Relaxed point defects in Cu2B2SeS3 (C2)

Each is one defect in a periodic cell, named by the atoms that it adds and removes. Nearby atoms may have rearranged, and its site needn't be the most stable one. Unless it was free, the lattice is the bulk crystal's, which may come from another functional.

One S vacancy (B16Cu16S23Se8, charge +2), relaxed in r2SCAN:
63
Lattice="-4.873 0 8.9965 -10.4371 0 -0.0126 -2.4365 -10.0265 4.4983" pbc="T T T"
S -8.565 -1.146 1.344
B -10.025 -2.365 1.702
S -11.64 -1.408 2.23
S -6.423 -3.924 2.258
B -8.045 -4.882 2.727
B -2.824 -2.382 2.756
S -9.469 -3.608 3.078
S -4.3 -1.168 3.126
S -4.326 -6.184 3.151
Cu -11.238 -4.809 3.537
Cu -6.044 -7.481 3.945
Cu -5.962 -2.505 3.947
Se -12.793 -8.496 4.431
Se -7.738 -5.908 4.519
Se -12.861 -3.477 4.511
Se -7.633 -0.921 4.48
Cu -9.08 -7.715 4.945
Cu -9.341 -2.444 5.011
Cu -4.115 -9.986 5.072
Cu -4.123 -5.046 5.108
Cu -4.159 -0.006 5.094
S -10.986 -1.167 5.847
S -5.817 -8.677 5.867
S -5.763 -3.685 5.876
B -7.258 -9.926 6.245
B -12.441 -2.37 6.224
B -12.915 -7.857 6.256
B -7.21 -4.894 6.28
S -3.685 -6.526 6.73
S -8.834 -3.853 6.652
S -3.644 -1.441 6.723
S -8.887 -8.929 6.755
B -10.492 -9.929 7.218
B -5.343 -7.417 7.267
B -5.256 -2.408 7.256
S -11.943 -8.652 7.599
S -11.932 -3.692 7.595
S -6.74 -1.167 7.627
S -6.753 -6.16 7.655
B -10.225 -4.388 7.672
Cu -13.617 -10.006 8.425
Cu -8.415 -7.503 8.434
Cu -13.581 -5.077 8.383
Cu -8.446 -2.54 8.4
Cu -13.573 -0.061 8.378
Se -4.905 -8.481 8.988
Se -10.059 -5.879 8.991
Se -15.27 -3.468 8.97
Se -10.106 -0.946 8.98
Cu -11.801 -7.48 9.545
Cu -6.535 -4.979 9.633
Cu -11.799 -2.52 9.575
S -8.247 -8.674 10.366
S -13.455 -6.177 10.367
S -8.217 -3.666 10.389
B -9.709 -9.895 10.746
B -14.915 -7.427 10.708
B -9.68 -4.894 10.797
S -11.31 -8.917 11.228
S -16.531 -6.481 11.251
B -12.903 -9.922 11.712
B -7.765 -7.395 11.727
S -14.396 -8.734 12.045

One S vacancy (B16Cu16S23Se8, charge -2), loosely relaxed in r2SCAN:
63
Lattice="-4.873 0 8.9965 -10.4371 0 -0.0126 -2.4365 -10.0265 4.4983" pbc="T T T"
S -8.534 -1.17 1.377
B -10.034 -2.377 1.718
S -11.627 -1.388 2.241
S -6.418 -3.87 2.256
B -8.06 -4.854 2.741
B -2.782 -2.378 2.789
S -9.529 -3.619 3.134
S -4.257 -1.141 3.129
S -4.251 -6.127 3.167
Cu -5.951 -7.47 3.927
Cu -11.194 -4.953 3.973
Cu -5.872 -2.53 3.976
Se -7.651 -5.865 4.503
Se -2.515 -3.459 4.527
Se -7.572 -0.974 4.543
Se -12.814 -8.376 4.564
Cu -9.374 -2.411 5.047
Cu -4.104 -9.911 5.132
Cu -9.25 -7.55 5.08
Cu -4.657 -5.715 5.454
S -11.028 -1.094 5.839
S -5.852 -8.642 5.879
S -10.823 -6.127 5.881
S -5.762 -3.674 5.937
B -7.248 -9.915 6.241
B -12.466 -2.376 6.227
B -7.344 -4.773 6.291
B -12.258 -7.279 6.376
S -14.067 -1.369 6.734
S -8.835 -8.977 6.766
S -8.908 -3.78 6.758
B -5.485 -7.065 6.987
Cu -13.976 -6.778 7.159
B -10.491 -4.799 7.237
B -10.412 -9.966 7.278
B -5.222 -2.372 7.298
S -11.796 -8.695 7.596
S -6.973 -6.1 7.629
S -12.049 -3.697 7.567
S -6.689 -1.118 7.67
Cu -13.583 -9.916 8.385
Cu -8.506 -7.539 8.479
Cu -8.347 -2.448 8.475
Se -15.243 -8.27 8.925
Se -10.129 -5.878 9.021
Se -15.183 -3.469 8.976
Se -10.106 -0.954 8.98
Cu -11.809 -2.549 9.496
Cu -6.48 -9.93 9.555
Cu -11.828 -7.476 9.562
Cu -6.511 -4.944 9.556
S -8.181 -8.646 10.41
S -13.462 -6.093 10.361
S -8.181 -3.638 10.386
B -9.647 -9.882 10.776
B -14.869 -7.341 10.759
B -9.674 -4.845 10.774
S -11.285 -8.914 11.24
S -16.503 -6.385 11.255
B -12.915 -9.883 11.738
B -7.658 -7.375 11.811
S -14.372 -8.655 12.127
Cu -16.059 -9.982 12.941

One S vacancy (B16Cu16S23Se8, charge +1, atomic moments summing to 0.5 μB), loosely relaxed in r2SCAN:
63
Lattice="-4.873 0 8.9965 -10.4371 0 -0.0126 -2.4365 -10.0265 4.4983" pbc="T T T"
Cu -1.738 -0.03 0.563
S -8.57 -1.14 1.35
B -10.029 -2.364 1.705
S -6.424 -3.934 2.249
S -11.648 -1.419 2.229
B -8.051 -4.884 2.733
B -2.822 -2.396 2.762
S -4.318 -6.192 3.135
S -9.481 -3.615 3.089
S -4.295 -1.166 3.121
Cu -11.234 -4.832 3.581
Cu -6.043 -7.477 3.943
Cu -5.959 -2.5 3.932
Cu -11.163 -0.009 3.918
Se -2.447 -8.526 4.475
Se -7.767 -5.919 4.524
Se -12.866 -3.492 4.514
Se -7.646 -0.924 4.478
Cu -9.145 -7.702 4.956
Cu -9.343 -2.461 5.03
Cu -4.138 -5.052 5.098
S -5.804 -8.679 5.866
S -5.77 -3.687 5.864
S -10.994 -1.171 5.85
B -7.261 -9.912 6.245
B -12.679 -7.617 6.224
B -12.45 -2.38 6.23
B -7.234 -4.882 6.276
S -14.081 -6.499 6.717
S -8.83 -3.838 6.716
S -14.077 -1.433 6.716
S -8.89 -8.925 6.752
B -10.508 -9.903 7.232
B -5.252 -2.408 7.24
B -5.299 -7.406 7.255
S -11.953 -8.662 7.599
S -6.742 -6.162 7.64
B -10.297 -4.517 7.563
S -11.948 -3.686 7.605
S -6.726 -1.169 7.601
Cu -8.406 -7.497 8.428
Cu -13.603 -5.057 8.396
Cu -8.38 -2.474 8.443
Cu -13.607 -0.023 8.398
Se -4.884 -8.483 8.98
Se -10.073 -5.902 8.965
Se -15.296 -3.461 8.973
Se -10.107 -0.947 8.984
Cu -11.798 -7.496 9.546
Cu -6.589 -10.023 9.584
Cu -6.546 -5.014 9.633
Cu -11.809 -2.507 9.578
S -8.235 -8.669 10.361
S -13.45 -6.174 10.366
S -8.212 -3.675 10.384
B -9.696 -9.895 10.732
B -14.906 -7.429 10.709
B -9.68 -4.9 10.78
S -11.304 -8.928 11.232
S -16.519 -6.487 11.265
B -12.907 -9.925 11.715
B -7.734 -7.427 11.762
S -14.403 -8.735 12.051

One S vacancy (B16Cu16S23Se8, charge -1, atomic moments summing to 0.7 μB), loosely relaxed in r2SCAN:
63
Lattice="-4.873 0 8.9965 -10.4371 0 -0.0126 -2.4365 -10.0265 4.4983" pbc="T T T"
S -8.533 -1.16 1.374
B -10.037 -2.375 1.716
S -11.629 -1.389 2.248
S -6.42 -3.873 2.261
B -8.059 -4.851 2.731
B -2.793 -2.376 2.786
S -9.524 -3.62 3.123
S -4.268 -1.134 3.113
S -4.254 -6.127 3.193
Cu -5.942 -7.463 3.94
Cu -11.197 -4.926 3.961
Cu -5.886 -2.52 3.989
Se -12.836 -8.387 4.543
Se -7.647 -5.879 4.49
Se -2.526 -3.458 4.527
Se -7.6 -0.947 4.526
Cu -4.11 -9.946 5.118
Cu -9.268 -7.516 5.059
Cu -9.368 -2.432 5.051
Cu -4.505 -5.752 5.564
S -11.024 -1.104 5.843
S -5.81 -8.627 5.879
S -10.873 -6.121 5.86
S -5.734 -3.697 5.935
B -7.245 -9.89 6.237
B -12.473 -2.375 6.223
B -12.278 -7.33 6.269
B -7.315 -4.794 6.275
S -14.071 -1.37 6.737
S -8.839 -8.94 6.754
S -8.896 -3.815 6.752
B -5.404 -7.124 7.051
B -10.494 -4.813 7.244
B -10.418 -9.945 7.258
B -5.221 -2.378 7.299
Cu -13.858 -6.715 7.394
S -11.84 -8.672 7.58
S -6.903 -6.109 7.625
S -12.042 -3.699 7.567
S -6.697 -1.126 7.654
Cu -13.602 -9.922 8.399
Cu -8.489 -7.498 8.466
Cu -8.362 -2.46 8.46
Se -4.845 -8.302 8.943
Se -10.131 -5.887 9.024
Se -15.179 -3.473 8.978
Se -10.099 -0.937 8.982
Cu -11.87 -7.463 9.525
Cu -11.799 -2.547 9.495
Cu -6.541 -9.973 9.555
Cu -6.517 -4.926 9.558
S -13.488 -6.096 10.341
S -8.195 -8.636 10.4
S -8.195 -3.635 10.387
B -9.659 -9.876 10.768
B -14.899 -7.338 10.756
B -9.677 -4.845 10.786
S -11.296 -8.901 11.23
S -16.517 -6.374 11.255
B -12.919 -9.879 11.736
B -7.675 -7.361 11.791
S -14.385 -8.65 12.11
Cu -16.049 -9.991 12.938

One S vacancy (B16Cu16S23Se8, charge -3, atomic moments summing to 0.6 μB), loosely relaxed in r2SCAN:
63
Lattice="-4.873 0 8.9965 -10.4371 0 -0.0126 -2.4365 -10.0265 4.4983" pbc="T T T"
S -8.541 -1.171 1.382
B -10.052 -2.375 1.723
S -6.408 -3.875 2.253
S -11.624 -1.376 2.278
B -8.072 -4.86 2.734
B -2.782 -2.388 2.795
S -4.245 -6.124 3.118
S -9.535 -3.619 3.119
S -4.248 -1.157 3.147
Cu -5.961 -7.367 4
Cu -11.194 -4.969 3.978
Cu -5.87 -2.524 3.972
Se -7.701 -5.834 4.488
Se -2.508 -3.471 4.542
Se -7.586 -0.975 4.548
Se -12.826 -8.371 4.566
Cu -9.394 -2.407 5.028
Cu -4.092 -9.932 5.14
Cu -9.24 -7.538 5.143
Cu -4.532 -5.569 5.357
S -5.848 -8.706 5.847
S -10.858 -6.141 5.901
S -5.773 -3.644 5.931
S -11.033 -1.111 5.888
B -7.238 -9.927 6.249
B -7.375 -4.747 6.267
B -12.477 -2.382 6.256
B -12.315 -7.28 6.418
B -5.536 -6.897 6.515
S -14.073 -1.364 6.741
S -8.82 -8.993 6.797
S -8.937 -3.763 6.755
Cu -14.085 -6.86 7.155
B -10.507 -4.804 7.238
B -10.417 -9.963 7.288
B -5.232 -2.373 7.299
S -6.918 -6.098 7.509
S -11.807 -8.7 7.613
S -12.071 -3.718 7.58
S -6.686 -1.113 7.678
Cu -13.588 -9.908 8.445
Cu -8.445 -7.487 8.463
Cu -8.338 -2.454 8.48
Se -15.201 -8.286 9.034
Se -10.115 -5.884 9.004
Se -15.203 -3.477 8.984
Se -10.104 -0.987 9.009
Cu -6.511 -5.028 9.523
Cu -11.823 -2.557 9.502
Cu -6.441 -9.91 9.56
Cu -11.817 -7.48 9.582
S -8.178 -8.65 10.398
S -13.463 -6.113 10.385
S -8.155 -3.65 10.383
B -9.656 -4.85 10.745
B -9.648 -9.874 10.785
B -14.836 -7.41 10.818
S -11.278 -8.915 11.269
S -16.483 -6.414 11.274
B -12.904 -9.9 11.782
B -7.653 -7.379 11.793
S -14.339 -8.669 12.208
Cu -16.064 -9.976 12.953

One Se vacancy (B16Cu16S24Se7, charge +2), loosely relaxed in r2SCAN:
63
Lattice="-4.873 0 8.9965 -10.4371 0 -0.0126 -2.4365 -10.0265 4.4983" pbc="T T T"
Cu -1.916 -0.223 0.586
S -8.632 -1.099 1.399
B -10.057 -2.406 1.758
S -6.473 -3.894 2.227
S -11.654 -1.436 2.268
B -8.065 -4.892 2.742
B -2.84 -2.399 2.754
S -4.301 -6.186 3.006
S -9.545 -3.694 3.12
S -4.308 -1.166 3.098
Cu -5.926 -7.495 3.921
Cu -5.961 -2.515 3.935
Cu -11.21 -5.044 3.97
Cu -11.208 -0.04 3.959
Se -7.646 -5.964 4.484
Se -2.439 -3.466 4.489
Se -7.66 -0.955 4.496
Cu -4.111 -5.035 5.017
Cu -4.105 -0.04 5.03
Cu -9.367 -7.504 5.062
Cu -9.364 -2.52 5.06
S -5.741 -8.673 5.855
S -11.012 -6.202 5.949
S -5.765 -3.689 5.86
S -11.001 -1.167 5.879
B -7.244 -9.89 6.237
B -7.245 -4.888 6.235
B -12.466 -2.403 6.22
S -3.639 -6.47 6.679
S -3.644 -1.442 6.708
S -8.851 -8.901 6.767
B -12.376 -7.197 6.76
S -8.835 -3.896 6.75
B -5.247 -2.415 7.232
B -10.435 -9.896 7.275
B -5.254 -7.417 7.266
B -10.439 -4.841 7.258
S -12.001 -8.742 7.645
S -6.714 -6.176 7.613
S -11.944 -3.662 7.605
S -6.681 -1.11 7.6
Cu -13.602 -5.008 8.37
Cu -8.346 -2.439 8.425
Cu -13.379 -0.248 8.405
Cu -8.36 -7.491 8.523
Se -4.874 -8.472 8.989
Se -10.084 -5.913 8.983
Se -4.878 -3.451 8.994
Se -10.105 -0.928 8.991
Cu -11.799 -7.483 9.515
Cu -11.865 -2.452 9.546
Cu -6.592 -5.005 9.603
S -8.172 -8.764 10.362
S -13.466 -6.172 10.352
S -8.233 -3.646 10.356
B -9.748 -9.901 10.719
B -14.928 -7.413 10.704
B -9.738 -4.827 10.712
S -11.323 -8.908 11.219
B -7.811 -7.176 11.173
S -16.535 -6.46 11.276
B -12.939 -9.896 11.746
S -14.437 -8.675 12.113

One Se vacancy (B16Cu16S24Se7, charge -2), loosely relaxed in r2SCAN:
63
Lattice="-4.873 0 8.9965 -10.4371 0 -0.0126 -2.4365 -10.0265 4.4983" pbc="T T T"
S -8.645 -1.117 1.331
B -10.007 -2.393 1.746
S -6.425 -3.924 2.22
S -11.621 -1.416 2.219
B -8.03 -4.918 2.745
B -2.786 -2.403 2.728
S -4.224 -6.217 3.013
S -9.527 -3.719 3.108
S -4.258 -1.183 3.098
Cu -5.859 -7.513 3.917
Cu -11.188 -5.14 3.928
Cu -5.9 -2.549 3.923
Cu -11.155 -0.032 3.933
Cu -12.819 -8.128 4.463
Se -7.631 -5.995 4.484
Se -12.843 -3.486 4.463
Se -7.634 -1.032 4.488
Cu -3.969 -9.9 5.046
Cu -9.402 -7.558 5.012
Cu -4.065 -5.14 5.037
Cu -9.365 -2.539 5.056
Cu -4.114 -0.046 5.09
S -5.717 -8.7 5.857
S -11.028 -6.255 5.912
S -5.712 -3.712 5.872
S -10.997 -1.188 5.868
B -7.222 -9.935 6.21
B -7.214 -4.912 6.224
B -12.492 -2.405 6.227
B -12.449 -7.616 6.321
S -8.867 -9.001 6.677
S -8.829 -3.937 6.733
S -14.038 -6.499 6.778
S -14.035 -1.411 6.776
B -10.466 -4.911 7.223
B -5.18 -2.396 7.24
B -10.502 -9.979 7.251
B -5.218 -7.418 7.25
S -6.718 -6.207 7.59
S -11.941 -3.683 7.598
S -6.624 -1.12 7.633
S -11.883 -8.73 7.761
Cu -8.412 -7.53 8.308
Cu -13.608 -5.032 8.426
Cu -8.309 -2.46 8.378
Se -15.291 -8.497 8.971
Se -10.069 -5.947 8.971
Se -15.293 -3.47 8.985
Se -10.081 -0.98 8.969
Cu -6.538 -5.046 9.553
Cu -11.839 -2.464 9.569
Cu -11.73 -7.512 9.654
S -8.249 -8.72 10.211
S -8.186 -3.661 10.333
S -13.412 -6.191 10.365
B -9.653 -9.94 10.698
B -14.888 -7.431 10.729
B -9.666 -4.888 10.717
S -6.079 -6.504 11.188
S -11.268 -8.985 11.271
B -7.717 -7.575 11.64
B -12.947 -9.903 11.742
S -14.452 -8.73 12.079

One Se vacancy (B16Cu16S24Se7, charge +1, atomic moments summing to 0.5 μB), relaxed in r2SCAN:
63
Lattice="-4.873 0 8.9965 -10.4371 0 -0.0126 -2.4365 -10.0265 4.4983" pbc="T T T"
Cu -1.838 -0.142 0.57
S -8.627 -1.105 1.369
B -10.053 -2.397 1.741
S -6.454 -3.914 2.229
S -11.647 -1.424 2.259
B -8.057 -4.895 2.736
B -2.838 -2.396 2.747
S -4.271 -6.202 3.078
S -9.527 -3.677 3.106
S -4.306 -1.167 3.097
Cu -5.935 -7.495 3.923
Cu -11.193 -5.042 3.927
Cu -5.963 -2.521 3.925
Cu -11.188 -0.023 3.948
Se -7.668 -5.961 4.484
Se -2.431 -3.458 4.489
Se -7.657 -0.955 4.478
Cu -4.127 -5.027 5.027
Cu -4.145 -0.015 5.037
Cu -9.403 -7.492 5.059
Cu -9.362 -2.514 5.055
S -5.747 -8.671 5.851
S -11.035 -6.19 5.93
S -5.776 -3.68 5.861
S -11.003 -1.168 5.871
B -7.244 -9.912 6.22
B -7.248 -4.895 6.234
B -12.471 -2.39 6.221
S -8.858 -8.928 6.71
B -12.389 -7.211 6.707
S -3.638 -6.447 6.707
S -8.843 -3.901 6.743
S -3.658 -1.432 6.703
B -5.253 -2.404 7.235
B -10.44 -9.902 7.251
B -5.258 -7.417 7.265
B -10.448 -4.847 7.271
S -6.717 -6.176 7.612
S -11.942 -3.653 7.611
S -6.679 -1.109 7.6
S -11.973 -8.72 7.652
Cu -8.399 -7.49 8.376
Cu -13.593 -4.982 8.402
Cu -8.334 -2.456 8.407
Cu -13.477 -0.146 8.394
Se -4.878 -8.474 8.992
Se -10.083 -5.936 8.984
Se -4.881 -3.45 8.989
Se -10.085 -0.949 8.976
Cu -11.791 -7.494 9.582
Cu -6.585 -5.023 9.591
Cu -11.833 -2.464 9.566
S -8.243 -8.69 10.292
S -13.468 -6.175 10.354
S -8.227 -3.657 10.358
B -9.7 -9.888 10.703
B -14.945 -7.402 10.726
B -9.703 -4.873 10.732
S -11.318 -8.93 11.238
S -6.11 -6.465 11.265
B -7.766 -7.373 11.545
B -12.939 -9.912 11.746
S -14.432 -8.676 12.111

One Se vacancy (B16Cu16S24Se7, charge -1, atomic moments summing to 0.7 μB), loosely relaxed in r2SCAN:
63
Lattice="-4.873 0 8.9965 -10.4371 0 -0.0126 -2.4365 -10.0265 4.4983" pbc="T T T"
Cu -1.646 -0.017 0.549
S -8.629 -1.104 1.306
B -9.986 -2.388 1.74
S -6.409 -3.944 2.216
S -11.612 -1.436 2.237
B -8.021 -4.916 2.74
B -2.797 -2.404 2.736
S -4.236 -6.217 3.07
S -9.504 -3.702 3.105
S -4.263 -1.179 3.103
Cu -5.888 -7.525 3.921
Cu -11.168 -5.074 3.914
Cu -5.916 -2.541 3.906
Cu -11.147 -0.025 3.933
Cu -12.757 -8.372 4.447
Se -7.63 -5.988 4.483
Se -12.845 -3.47 4.47
Se -7.638 -1.006 4.48
Cu -9.39 -7.553 5.01
Cu -4.099 -5.062 5.053
Cu -9.36 -2.537 5.065
Cu -4.107 -0.046 5.094
S -5.716 -8.702 5.854
S -11.02 -6.236 5.874
S -5.74 -3.689 5.869
S -10.995 -1.185 5.871
B -7.225 -9.935 6.213
B -7.221 -4.911 6.229
B -12.486 -2.399 6.236
B -12.447 -7.524 6.272
S -8.859 -8.985 6.685
S -14.039 -6.483 6.729
S -8.84 -3.947 6.74
S -14.034 -1.411 6.788
B -10.494 -9.962 7.23
B -5.212 -7.424 7.245
B -10.468 -4.919 7.234
B -5.176 -2.402 7.24
S -6.706 -6.208 7.591
S -11.937 -3.689 7.603
S -6.64 -1.129 7.617
S -11.906 -8.709 7.684
Cu -8.386 -7.557 8.344
Cu -13.603 -5.032 8.416
Cu -8.321 -2.464 8.382
Se -15.287 -8.494 8.972
Se -10.06 -5.98 8.973
Se -15.289 -3.466 8.987
Se -10.083 -0.971 8.972
Cu -11.749 -7.534 9.621
Cu -6.541 -5.043 9.56
Cu -11.823 -2.475 9.57
S -8.222 -8.712 10.282
S -8.188 -3.67 10.34
S -13.418 -6.19 10.361
B -9.666 -9.923 10.703
B -14.884 -7.432 10.733
B -9.652 -4.909 10.72
S -16.513 -6.488 11.21
S -11.282 -8.974 11.259
B -12.954 -9.906 11.744
B -7.698 -7.501 11.678
S -14.456 -8.725 12.084

One B vacancy (B15Cu16S24Se8, charge -3), relaxed in r2SCAN:
63
Lattice="-4.873 0 8.9965 -10.4371 0 -0.0126 -2.4365 -10.0265 4.4983" pbc="T T T"
S -8.573 -1.181 1.366
B -10.037 -2.378 1.727
S -6.421 -3.92 2.241
S -11.646 -1.392 2.226
B -8.04 -4.909 2.741
B -2.802 -2.384 2.756
S -4.274 -6.197 3.06
S -9.523 -3.676 3.096
S -4.276 -1.163 3.112
Cu -5.923 -7.53 3.932
Cu -11.146 -5.044 3.939
Cu -5.884 -2.554 3.938
Se -12.845 -8.347 4.435
Se -7.631 -5.946 4.497
Se -2.441 -3.467 4.489
Se -7.586 -1.038 4.518
Cu -9.365 -2.484 5.048
Cu -4.07 -9.899 5.077
Cu -9.409 -7.479 5.128
Cu -4.128 -5.12 5.063
S -5.815 -8.664 5.912
S -10.971 -6.06 5.906
S -5.756 -3.688 5.904
S -11.022 -1.15 5.854
B -7.266 -9.888 6.245
B -12.485 -2.39 6.235
B -7.265 -4.858 6.265
S -8.897 -8.994 6.727
S -14.084 -1.41 6.733
S -3.768 -6.486 6.78
S -8.812 -3.821 6.761
B -10.42 -4.83 7.135
B -10.53 -9.968 7.335
B -5.328 -7.287 7.282
B -5.257 -2.39 7.253
S -11.886 -8.77 7.588
S -6.871 -6.161 7.645
S -11.954 -3.648 7.589
S -6.696 -1.14 7.634
Cu -13.549 -9.991 8.425
Cu -8.544 -7.512 8.372
Cu -13.631 -5.058 8.37
Cu -8.349 -2.457 8.47
Se -4.879 -8.454 8.999
Se -10.145 -5.884 8.96
Se -15.291 -3.456 8.981
Se -10.093 -0.946 8.99
Cu -11.77 -7.586 9.502
Cu -6.57 -10.011 9.579
Cu -6.568 -4.995 9.567
Cu -11.806 -2.514 9.553
S -8.264 -8.692 10.266
S -13.414 -6.189 10.355
S -8.214 -3.661 10.38
B -9.676 -9.94 10.725
B -14.907 -7.405 10.73
B -9.689 -4.913 10.723
S -11.287 -8.959 11.24
S -6.08 -6.444 11.218
B -12.923 -9.904 11.737
B -7.683 -7.517 11.695
S -14.377 -8.672 12.129
Cu -16.122 -9.982 12.916

One B vacancy (B15Cu16S24Se8, charge -2, atomic moments summing to 0.8 μB), loosely relaxed in r2SCAN:
63
Lattice="-4.873 0 8.9965 -10.4371 0 -0.0126 -2.4365 -10.0265 4.4983" pbc="T T T"
S -8.562 -1.177 1.367
B -10.023 -2.382 1.727
S -6.418 -3.918 2.245
S -11.633 -1.401 2.239
B -8.038 -4.901 2.742
B -2.808 -2.378 2.765
S -4.285 -6.183 3.058
S -9.516 -3.67 3.101
S -4.279 -1.161 3.112
Cu -5.929 -7.516 3.933
Cu -11.153 -4.997 3.929
Cu -5.887 -2.548 3.937
Se -2.466 -8.432 4.421
Se -7.626 -5.942 4.496
Se -2.458 -3.46 4.496
Se -7.589 -1.033 4.53
Cu -4.132 -9.977 5.057
Cu -9.38 -7.474 5.122
Cu -4.137 -5.103 5.067
Cu -9.361 -2.49 5.055
S -5.814 -8.659 5.908
S -10.949 -6.067 5.861
S -5.76 -3.678 5.903
S -11.01 -1.146 5.857
B -7.264 -9.893 6.243
B -12.478 -2.381 6.231
B -7.263 -4.856 6.271
S -8.885 -8.99 6.73
S -14.085 -1.411 6.729
S -3.768 -6.481 6.769
S -8.829 -3.843 6.759
B -10.446 -4.847 7.149
B -10.511 -9.968 7.334
B -5.325 -7.29 7.29
B -5.246 -2.396 7.263
S -11.871 -8.763 7.587
S -6.862 -6.157 7.647
S -11.957 -3.646 7.586
S -6.701 -1.15 7.635
Cu -13.53 -9.98 8.424
Cu -8.525 -7.512 8.378
Cu -13.63 -5.052 8.363
Cu -8.349 -2.459 8.45
Se -4.887 -8.458 9.007
Se -10.143 -5.902 8.957
Se -15.3 -3.462 8.988
Se -10.093 -0.955 8.99
Cu -11.771 -7.598 9.503
Cu -6.573 -10.013 9.575
Cu -6.576 -5.001 9.58
Cu -11.798 -2.522 9.552
S -8.253 -8.686 10.28
S -13.416 -6.186 10.353
S -8.211 -3.655 10.375
B -9.674 -9.925 10.728
B -14.907 -7.405 10.733
B -9.693 -4.902 10.714
S -11.285 -8.957 11.248
S -16.514 -6.441 11.221
B -12.922 -9.902 11.747
B -7.698 -7.48 11.699
S -14.376 -8.669 12.133
Cu -16.109 -9.974 12.905

One interstitial S atom (B16Cu16S25Se8, charge -2), loosely relaxed in r2SCAN:
65
Lattice="-4.873 0 8.9965 -10.4371 0 -0.0126 -2.4365 -10.0265 4.4983" pbc="T T T"
Cu -1.842 -0.133 0.551
S -8.555 -1.117 1.27
B -9.994 -2.378 1.577
S -6.42 -3.964 2.179
S -1.219 -1.442 2.222
B -8.059 -4.914 2.653
B -2.878 -2.384 2.777
S -9.437 -3.6 2.876
S -4.281 -6.191 3.049
S -4.351 -1.145 3.12
Cu -11.152 -4.86 3.659
Cu -5.992 -7.462 3.906
Cu -5.977 -2.539 3.871
Cu -11.195 -0.186 3.988
Se -2.567 -8.609 4.437
Se -7.632 -5.895 4.497
Se -12.852 -3.407 4.452
Se -7.692 -1.036 4.499
Cu -3.962 -5.149 5.019
Cu -9.395 -7.455 5.113
S -10.007 -4.29 5.553
S -5.84 -8.749 5.839
S -11.338 -6.495 5.845
S -5.511 -3.677 5.763
Cu -9.071 -2.387 6.031
S -10.951 -1.15 5.97
B -12.493 -2.368 6.238
B -7.333 -9.898 6.258
B -12.629 -7.693 6.27
B -6.92 -4.793 6.343
S -3.697 -6.615 6.726
S -14.025 -1.332 6.688
S -8.928 -8.937 6.769
B -10.921 -4.97 6.931
B -5.153 -2.364 7.128
B -10.528 -9.975 7.238
B -5.257 -7.561 7.242
S -8.037 -3.937 7.428
S -6.536 -1.037 7.466
S -6.571 -6.285 7.594
S -12.179 -3.693 7.59
S -12.035 -8.866 7.682
Cu -8.41 -7.389 8.327
Cu -13.78 -5.109 8.38
Cu -8.228 -2.016 8.497
Se -10.147 -5.896 8.843
Se -4.93 -3.408 8.892
Se -15.263 -8.57 8.995
Se -10.161 -0.919 9.012
Cu -6.605 -9.986 9.538
Cu -11.732 -7.511 9.527
Cu -11.815 -2.549 9.517
Cu -6.591 -5.005 9.595
S -8.227 -8.605 10.238
S -13.44 -6.219 10.297
S -8.24 -3.614 10.404
B -9.649 -9.864 10.629
B -9.691 -4.896 10.65
B -14.907 -7.415 10.709
S -11.275 -8.921 11.225
S -6.081 -6.456 11.225
B -7.713 -7.43 11.698
B -12.936 -9.846 11.757
S -14.371 -8.611 12.129
Cu -16.024 -9.936 12.877

One interstitial S atom (B16Cu16S25Se8, charge -1, atomic moments summing to 0.7 μB), relaxed in r2SCAN:
65
Lattice="-4.873 0 8.9965 -10.4371 0 -0.0126 -2.4365 -10.0265 4.4983" pbc="T T T"
Cu -1.812 -0.123 0.552
S -8.566 -1.148 1.284
B -10.011 -2.404 1.617
S -6.424 -3.938 2.185
S -1.209 -1.447 2.232
B -8.05 -4.911 2.659
B -2.845 -2.399 2.762
S -9.46 -3.645 2.925
S -4.285 -6.184 3.031
S -4.323 -1.163 3.113
Cu -11.136 -4.997 3.837
Cu -5.972 -7.473 3.907
Cu -5.955 -2.528 3.876
Cu -11.187 -0.132 3.969
Se -2.549 -8.59 4.414
Se -7.634 -5.899 4.502
Se -12.822 -3.418 4.46
Se -7.674 -1.015 4.489
Cu -3.963 -5.142 4.999
Cu -9.387 -7.457 5.115
S -9.94 -4.282 5.681
S -5.831 -8.745 5.837
S -5.504 -3.675 5.757
S -11.308 -6.454 5.859
Cu -9.084 -2.303 5.966
S -10.985 -1.126 5.956
B -12.635 -7.659 6.223
B -12.505 -2.369 6.245
B -7.314 -9.913 6.251
B -6.922 -4.816 6.264
S -3.7 -6.592 6.713
S -14.043 -1.34 6.689
S -8.919 -8.952 6.752
B -10.928 -4.974 7.04
B -5.168 -2.363 7.139
B -10.527 -9.978 7.224
B -5.263 -7.537 7.235
S -8.115 -3.921 7.299
S -6.565 -1.045 7.48
S -12.018 -8.835 7.637
S -6.598 -6.26 7.571
S -12.209 -3.689 7.617
Cu -8.413 -7.396 8.31
Cu -13.809 -5.118 8.398
Cu -8.229 -2.078 8.542
Se -10.139 -5.896 8.84
Se -4.952 -3.41 8.905
Se -15.276 -8.54 8.989
Se -10.146 -0.919 8.995
Cu -6.601 -9.988 9.532
Cu -11.746 -7.525 9.499
Cu -11.809 -2.535 9.523
Cu -6.603 -5.052 9.553
S -8.23 -8.605 10.234
S -13.43 -6.223 10.305
S -8.228 -3.635 10.378
B -9.654 -9.856 10.638
B -9.707 -4.883 10.648
B -14.9 -7.413 10.712
S -11.281 -8.91 11.219
S -16.514 -6.452 11.212
B -7.714 -7.422 11.681
B -12.939 -9.839 11.755
S -14.375 -8.61 12.14
Cu -16.022 -9.962 12.883
